Relaxed surfaces of Ac2HfMgTe6 (P21/c)

Miller indices refer to the conventional cell with roughly a = 7.4 Å, b = 10.8 Å, c = 8.7 Å, beta = 107.2°. A slab's termination, or an adsorbate's site, needn't be the most stable one. Unless it was free, the lattice is the bulk crystal's, which may come from another functional.

A (10-1) slab (8 Ac, 4 Hf, 4 Mg and 24 Te atoms), relaxed in r2SCAN+rVV10 with the first 20 atoms held:
40
Lattice="9.544 0 0 0 10.6282 0 0 0 26.9382" pbc="T T F"
Ac 9.01 2.629 11.084
Te 2.784 2.677 11.211
Te 6.416 4.765 11.548
Te 6.343 0.548 11.676
Hf 3.479 0 11.877
Mg 3.479 5.314 11.877
Te 0.615 10.08 12.077
Te 0.542 5.863 12.206
Te 4.174 7.951 12.543
Ac 7.492 7.999 12.669
Ac 5.977 2.685 14.269
Te 9.296 2.637 14.395
Te 3.383 0.549 14.732
Te 3.311 4.766 14.861
Mg 0.446 0 15.061
Hf 0.446 5.314 15.061
Te 7.126 5.862 15.262
Te 7.054 10.079 15.39
Te 1.141 7.991 15.727
Ac 4.46 7.943 15.854
Te 5.81 2.742 7.647
Ac 2.513 2.659 8.077
Te 9.415 0.549 8.359
Te 9.263 4.82 8.429
Mg 6.568 0.193 8.825
Te 3.616 5.858 8.762
Hf 6.406 5.211 8.864
Te 3.603 10.153 9.026
Te 7.187 7.981 9.213
Ac 0.994 7.999 9.444
Ac 2.932 2.685 17.494
Te 6.282 2.667 17.725
Te 0.322 4.839 17.913
Mg 6.901 5.507 18.113
Hf 7.063 10.525 18.074
Te 0.31 0.544 18.176
Te 4.207 10.134 18.51
Te 4.054 5.863 18.579
Ac 1.413 7.973 18.861
Te 7.659 8.056 19.291

A (120) slab (12 Ac, 6 Hf, 6 Mg and 36 Te atoms), relaxed in r2SCAN+rVV10 with the first 20 atoms held:
60
Lattice="8.7947 0 0 -4.3686 17.4366 0 0 0 27.455" pbc="T T F"
Te 4.347 13.129 12.135
Te 0.093 13.158 12.113
Te -2.188 9.587 12.223
Te 2.21 9.563 12.192
Te 2.277 5.108 12.982
Te 6.531 5.08 13.005
Mg 0 3.239 13.728
Hf 4.397 3.239 13.728
Ac 0.009 7.584 13.704
Ac 4.407 7.618 13.748
Mg -2.184 11.957 13.728
Hf 2.213 11.957 13.728
Ac 0.019 16.297 13.707
Ac 4.417 16.331 13.751
Te 2.264 1.399 14.45
Te 6.518 1.37 14.473
Te -2.181 14.328 15.232
Te 0.079 10.786 15.32
Te 4.334 10.757 15.342
Te 2.216 14.352 15.263
Te 0.02 14.9 7.796
Te 2.09 1.421 7.936
Te 6.721 1.398 7.896
Te 4.443 15.088 7.85
Te -0.105 10.564 8.67
Te 4.558 10.619 8.666
Mg 0.049 17.417 9.009
Hf -0.005 0.046 9.31
Te 4.479 6.813 9.544
Mg 2.24 8.913 9.496
Ac -2.16 13.334 9.548
Ac 2.23 13.336 9.494
Hf -2.184 8.898 9.579
Te -0.078 6.784 9.697
Ac 6.583 4.127 9.753
Ac 2.208 4.178 9.76
Te 4.377 2.178 11.126
Te 2.299 16.326 11.144
Te 0.02 2.3 11.179
Te -2.25 16.302 11.181
Te -0.02 4.178 16.276
Te 4.418 4.3 16.329
Te 2.127 7.589 16.311
Te 6.676 7.613 16.274
Ac 6.587 2.3 17.695
Ac 2.212 2.351 17.702
Te -4.291 17.131 17.758
Ac -2.208 10.581 17.907
Hf -2.185 15.017 17.876
Te -0.053 17.102 17.911
Ac 2.197 10.579 17.962
Mg 2.186 15.002 17.959
Hf 0.005 6.432 18.145
Mg 4.377 6.498 18.446
Te -0.132 13.296 18.79
Te 4.531 13.351 18.785
Te 6.705 5.057 19.519
Te 2.074 5.08 19.559
Te -0.017 8.827 19.605
Te 4.407 9.015 19.659
